Relaxed crystal structures

CaMgInP2 (R-3m), relaxed in r2SCAN+rVV10:
{"group": "R-3m", "cell": {"a": 4.133, "c": 46.695}, "sites": [["Ca", "6c", 0, 0, 0.4251], ["Mg", "6c", 0, 0, 0.1867], ["In", "6c", 0, 0, 0.0297], ["P", "6c", 0, 0, 0.2792], ["P", "6c", 0, 0, 0.1296]]}

CaMgGaP2 (R-3m), relaxed in r2SCAN+rVV10:
{"group": "R-3m", "cell": {"a": 4.038, "c": 44.948}, "sites": [["Ca", "6c", 0, 0, 0.4212], ["Mg", "6c", 0, 0, 0.1873], ["Ga", "6c", 0, 0, 0.0269], ["P", "6c", 0, 0, 0.286], ["P", "6c", 0, 0, 0.1276]]}

KMgGeP2 (C2/m), relaxed in r2SCAN+rVV10:
{"group": "C2/m", "cell": {"a": 14.764, "b": 3.89, "c": 8.619, "beta": 107.85}, "sites": [["K", "4i", 0.8621, 0, 0.4371], ["Mg", "4i", 0.3321, 0, 0.0148], ["Ge", "4i", 0.0447, 0, 0.1445], ["P", "4i", 0.4896, 0, 0.2539], ["P", "4i", 0.2067, 0, 0.1849]]}

KMgSiP2 (C2/m), relaxed in r2SCAN+rVV10:
{"group": "C2/m", "cell": {"a": 14.562, "b": 3.808, "c": 8.51, "beta": 106.97}, "sites": [["K", "4i", 0.8623, 0, 0.4381], ["Mg", "4i", 0.3342, 0, 0.0196], ["Si", "4i", 0.0439, 0, 0.1396], ["P", "4i", 0.4928, 0, 0.2504], ["P", "4i", 0.2023, 0, 0.184]]}

KZnSiP2 (C2/m), relaxed in r2SCAN:
{"group": "C2/m", "cell": {"a": 14.328, "b": 3.753, "c": 8.503, "beta": 107.8}, "sites": [["K", "4i", 0.864, 0, 0.4357], ["Zn", "4i", 0.3265, 0, 0.0013], ["Si", "4i", 0.0399, 0, 0.1389], ["P", "4i", 0.4789, 0, 0.2334], ["P", "4i", 0.2013, 0, 0.1819]]}

LiIn2P2 (R-3m), relaxed in r2SCAN:
{"group": "R-3m", "cell": {"a": 4.123, "c": 46.842}, "sites": [["Li", "6c", 0, 0, 0.1497], ["In", "6c", 0, 0, 0.03], ["In", "6c", 0, 0, 0.4372], ["P", "6c", 0, 0, 0.3841], ["P", "6c", 0, 0, 0.2048]]}

LiInAlP2 (R-3m), relaxed in r2SCAN:
{"group": "R-3m", "cell": {"a": 3.989, "c": 45.298}, "sites": [["Li", "6c", 0, 0, 0.1497], ["In", "6c", 0, 0, 0.0308], ["Al", "6c", 0, 0, 0.438], ["P", "6c", 0, 0, 0.3875], ["P", "6c", 0, 0, 0.2076]]}

KIn2P2 (P2/m), relaxed in r2SCAN:
{"group": "P2/m", "cell": {"a": 7.236, "b": 4.124, "c": 9.653, "beta": 98.62}, "sites": [["K", "2n", 0.2064, 0.5, 0.4435], ["In", "2m", 0.1104, 0, 0.1274], ["In", "2n", 0.6884, 0.5, 0.1505], ["P", "2n", 0.3238, 0.5, 0.1267], ["P", "2m", 0.8454, 0, 0.2885]]}

LiIn2P2 (R-3m), relaxed in r2SCAN+rVV10:
{"group": "R-3m", "cell": {"a": 4.106, "c": 46.703}, "sites": [["Li", "6c", 0, 0, 0.1497], ["In", "6c", 0, 0, 0.0299], ["In", "6c", 0, 0, 0.4372], ["P", "6c", 0, 0, 0.3841], ["P", "6c", 0, 0, 0.2047]]}
